Relaxed structures: P63/mmc CuScO2(11-20) on P4/nmm Bi2OS2(001)

1 cell of CuScO2(11-20) on 4 of Bi2OS2(001), with [1-100] along [110]; the film is strained by +0.4% and −1.8% in the plane and +0.9% along its normal. The learned potential PET-MAD placed the film on the substrate, for up to three pairs of terminations. DFT then relaxed up to 6 Å on each side of the interface, with the rest of the substrate held and the rest of the film rigid, and the same atoms of each slab alone.

The interface (32 Bi, 24 Cu, 64 O, 32 S and 24 Sc atoms), relaxed in r2SCAN+rVV10:
176
Lattice="3.9508 3.9508 0 -7.9017 7.9017 0 0 0 60.48" pbc="T T F"
S 0.004 1.98 7.877
S -3.947 5.93 7.877
S 0.004 5.93 7.877
S -3.947 9.881 7.877
Bi -1.984 3.952 8.221
Bi 1.967 3.952 8.221
Bi -5.934 7.903 8.221
Bi -1.984 7.903 8.221
S -1.975 3.952 10.706
S 1.976 3.952 10.706
S -5.926 7.903 10.706
S -1.975 7.903 10.706
Bi 0 1.975 12.041
Bi -3.951 5.926 12.041
Bi 0 5.926 12.041
Bi -3.951 9.877 12.041
O 0 0 13.296
O -1.975 1.975 13.296
O 1.975 1.975 13.296
O -3.951 3.951 13.296
O 0 3.951 13.296
O -5.926 5.926 13.296
O -1.975 5.926 13.296
O -3.951 7.902 13.296
Bi -1.975 3.951 14.551
Bi 1.975 3.951 14.551
Bi -5.926 7.902 14.551
Bi -1.975 7.902 14.551
S 0 1.975 15.902
S -3.951 5.926 15.902
S 0 5.926 15.902
S -3.951 9.877 15.902
Bi 0 1.975 18.406
Bi -3.951 5.926 18.406
Bi 0 5.926 18.406
Bi -3.951 9.877 18.406
S -1.975 3.951 18.767
S 1.975 3.951 18.767
S -5.926 7.902 18.767
S -1.975 7.902 18.767
S 0 1.975 21.745
S -3.951 5.926 21.745
S 0 5.926 21.745
S -3.951 9.877 21.745
Bi -1.975 3.951 22.106
Bi 1.975 3.951 22.106
Bi -5.926 7.902 22.106
Bi -1.975 7.902 22.106
S -1.975 3.951 24.61
S 1.975 3.951 24.61
S -5.926 7.902 24.61
S -1.975 7.902 24.61
Bi 0 1.975 25.961
Bi -3.951 5.926 25.961
Bi 0 5.926 25.961
Bi -3.951 9.877 25.961
O 0 0 27.216
O -1.975 1.975 27.216
O 1.975 1.975 27.216
O -3.951 3.951 27.216
O 0 3.951 27.216
O -5.926 5.926 27.216
O -1.975 5.926 27.216
O -3.951 7.902 27.216
Bi -1.975 3.951 28.471
Bi 1.975 3.951 28.471
Bi -5.926 7.902 28.471
Bi -1.975 7.902 28.471
S 0.01 5.924 29.721
S -3.995 9.838 29.735
S 0.076 1.952 29.912
S -3.987 6.059 29.96
Bi -3.537 10.316 32.112
Bi 0.084 6.028 32.18
S -1.919 3.91 32.276
S 2.118 3.995 32.403
S -1.774 7.934 32.382
Bi 0.06 2.14 32.457
Bi -3.827 6.177 32.545
S -4.897 8.601 33.459
O -0.015 3.542 34.933
O -2.644 6.057 34.93
O -0.08 0.694 34.995
Cu -1.303 4.825 35.002
O -5.492 5.995 34.956
Cu -6.677 7.354 35.046
Sc -2.254 8.07 35.027
Sc 1.963 3.983 35.064
Sc -0.137 2.132 36.448
Sc -4.063 5.95 36.444
O 1.803 5.411 36.498
Cu 0.44 6.592 36.495
O -0.796 7.902 36.469
O 1.915 2.676 36.576
O -3.513 7.996 36.597
Cu -4.762 9.276 36.696
O -0.074 0.724 38.111
O -0.148 3.443 38.14
Cu -1.418 4.714 38.113
O -2.726 5.944 38.129
O -5.443 6.028 38.109
Cu -6.702 7.334 38.081
Sc 1.864 4.067 38.171
Sc -2.095 7.957 38.157
Sc -0.102 2.061 39.728
O 1.911 2.689 39.742
Sc -4.09 6.015 39.725
O -0.738 7.939 39.746
O -3.459 8.025 39.742
Cu -4.725 9.307 39.714
O 1.822 5.413 39.751
Cu 0.536 6.671 39.757
O -0.081 0.709 41.353
O -0.163 3.418 41.352
Sc 1.854 4.039 41.352
Cu -1.435 4.702 41.351
O -2.719 5.971 41.352
O -5.432 6.051 41.353
Cu -6.703 7.335 41.353
Sc -2.098 7.986 41.352
Sc -0.121 2.063 42.972
O 1.895 2.684 42.972
O 1.812 5.394 42.972
Sc -4.073 6.011 42.972
Cu 0.54 6.677 42.971
O -0.743 7.947 42.972
O -3.456 8.027 42.973
Cu -4.727 9.31 42.973
O -0.081 0.709 44.592
O -0.163 3.418 44.592
Sc 1.854 4.039 44.592
Cu -1.435 4.702 44.59
O -2.719 5.971 44.592
O -5.432 6.051 44.593
Cu -6.703 7.335 44.593
Sc -2.098 7.986 44.592
Sc -0.121 2.063 46.212
O 1.895 2.684 46.212
O 1.812 5.394 46.212
Sc -4.073 6.011 46.212
Cu 0.54 6.677 46.21
O -0.743 7.947 46.212
O -3.456 8.027 46.213
Cu -4.727 9.31 46.212
O -0.081 0.709 47.832
O -0.163 3.418 47.832
Sc 1.854 4.039 47.832
Cu -1.435 4.702 47.83
O -2.719 5.971 47.831
O -5.432 6.051 47.833
Cu -6.703 7.335 47.832
Sc -2.098 7.986 47.832
Sc -0.122 2.063 49.388
O 1.891 2.686 49.442
O 1.816 5.392 49.443
Sc -4.074 6.011 49.387
O -0.747 7.949 49.442
O -3.452 8.025 49.443
Cu 0.539 6.674 49.459
Cu -4.731 9.306 49.463
O -0.073 0.697 51.027
O -0.171 3.427 51.031
Cu -1.466 4.668 50.984
O -2.711 5.961 51.026
O -5.439 6.06 51.03
Cu -6.68 7.356 50.983
Sc 1.854 4.037 51.16
Sc -2.099 7.985 51.159
Sc -0.121 2.059 52.475
Sc -4.073 6.008 52.475
Cu 0.631 6.764 52.484
Cu -4.817 9.218 52.486
O 1.802 2.574 52.615
O 1.906 5.5 52.614
O -3.564 7.932 52.612
O -0.636 8.036 52.613

The strained slab of P63/mmc CuScO2(11-20) alone (24 Cu, 48 O and 24 Sc atoms), relaxed in r2SCAN+rVV10:
96
Lattice="3.9508 3.9508 0 -7.9017 7.9017 0 0 0 30.72" pbc="T T F"
O -0.177 0.595 6.529
O -0.067 3.533 6.528
O -5.545 5.957 6.529
O -2.607 6.066 6.529
Cu -1.322 4.814 6.642
Cu -6.825 7.214 6.643
Sc 1.854 4.038 6.674
Sc -2.099 7.987 6.674
Sc -0.123 2.064 7.972
Sc -4.076 6.013 7.972
O 1.904 2.673 8.12
O 1.801 5.404 8.119
O -0.734 7.936 8.12
O -3.465 8.039 8.119
Cu 0.479 6.616 8.183
Cu -4.679 9.359 8.183
O -0.085 0.708 9.691
O -0.161 3.421 9.691
Cu -1.427 4.711 9.668
O -2.719 5.975 9.692
O -5.432 6.051 9.691
Cu -6.721 7.319 9.667
Sc 1.853 4.039 9.758
Sc -2.101 7.988 9.758
Sc -0.123 2.064 11.293
O 1.896 2.678 11.326
O 1.809 5.401 11.326
Sc -4.077 6.013 11.293
Cu 0.529 6.667 11.322
O -0.738 7.945 11.325
O -3.462 8.032 11.326
Cu -4.73 9.309 11.322
O -0.082 0.71 12.93
O -0.164 3.419 12.929
Sc 1.854 4.039 12.929
Cu -1.436 4.702 12.928
O -2.72 5.972 12.929
O -5.433 6.052 12.93
Cu -6.704 7.336 12.93
Sc -2.099 7.987 12.929
Sc -0.122 2.064 14.549
O 1.894 2.685 14.549
O 1.812 5.394 14.549
Sc -4.074 6.011 14.549
Cu 0.539 6.678 14.547
O -0.744 7.948 14.549
O -3.457 8.027 14.55
Cu -4.728 9.311 14.55
O -0.082 0.71 16.169
O -0.164 3.419 16.169
Sc 1.854 4.039 16.169
Cu -1.436 4.702 16.167
O -2.72 5.972 16.169
O -5.433 6.052 16.17
Cu -6.704 7.336 16.169
Sc -2.099 7.987 16.169
Sc -0.122 2.064 17.789
O 1.894 2.685 17.789
O 1.812 5.394 17.789
Sc -4.074 6.011 17.789
Cu 0.539 6.678 17.787
O -0.744 7.948 17.788
O -3.457 8.027 17.79
Cu -4.728 9.311 17.789
O -0.082 0.71 19.409
O -0.164 3.419 19.409
Sc 1.854 4.039 19.409
Cu -1.436 4.702 19.407
O -2.72 5.972 19.408
O -5.433 6.052 19.41
Cu -6.704 7.336 19.409
Sc -2.099 7.987 19.409
Sc -0.122 2.063 20.965
O 1.89 2.687 21.019
O 1.815 5.392 21.02
Sc -4.075 6.011 20.964
Cu 0.538 6.674 21.037
O -0.748 7.949 21.018
O -3.453 8.026 21.02
Cu -4.732 9.307 21.04
O -0.074 0.698 22.604
O -0.172 3.428 22.608
Cu -1.467 4.669 22.561
O -2.712 5.961 22.604
O -5.44 6.061 22.607
Cu -6.681 7.356 22.559
Sc 1.853 4.038 22.737
Sc -2.099 7.986 22.736
Sc -0.121 2.059 24.052
Sc -4.074 6.009 24.052
Cu 0.63 6.765 24.061
Cu -4.818 9.219 24.063
O 1.801 2.574 24.192
O 1.905 5.501 24.191
O -3.565 7.933 24.189
O -0.637 8.037 24.19
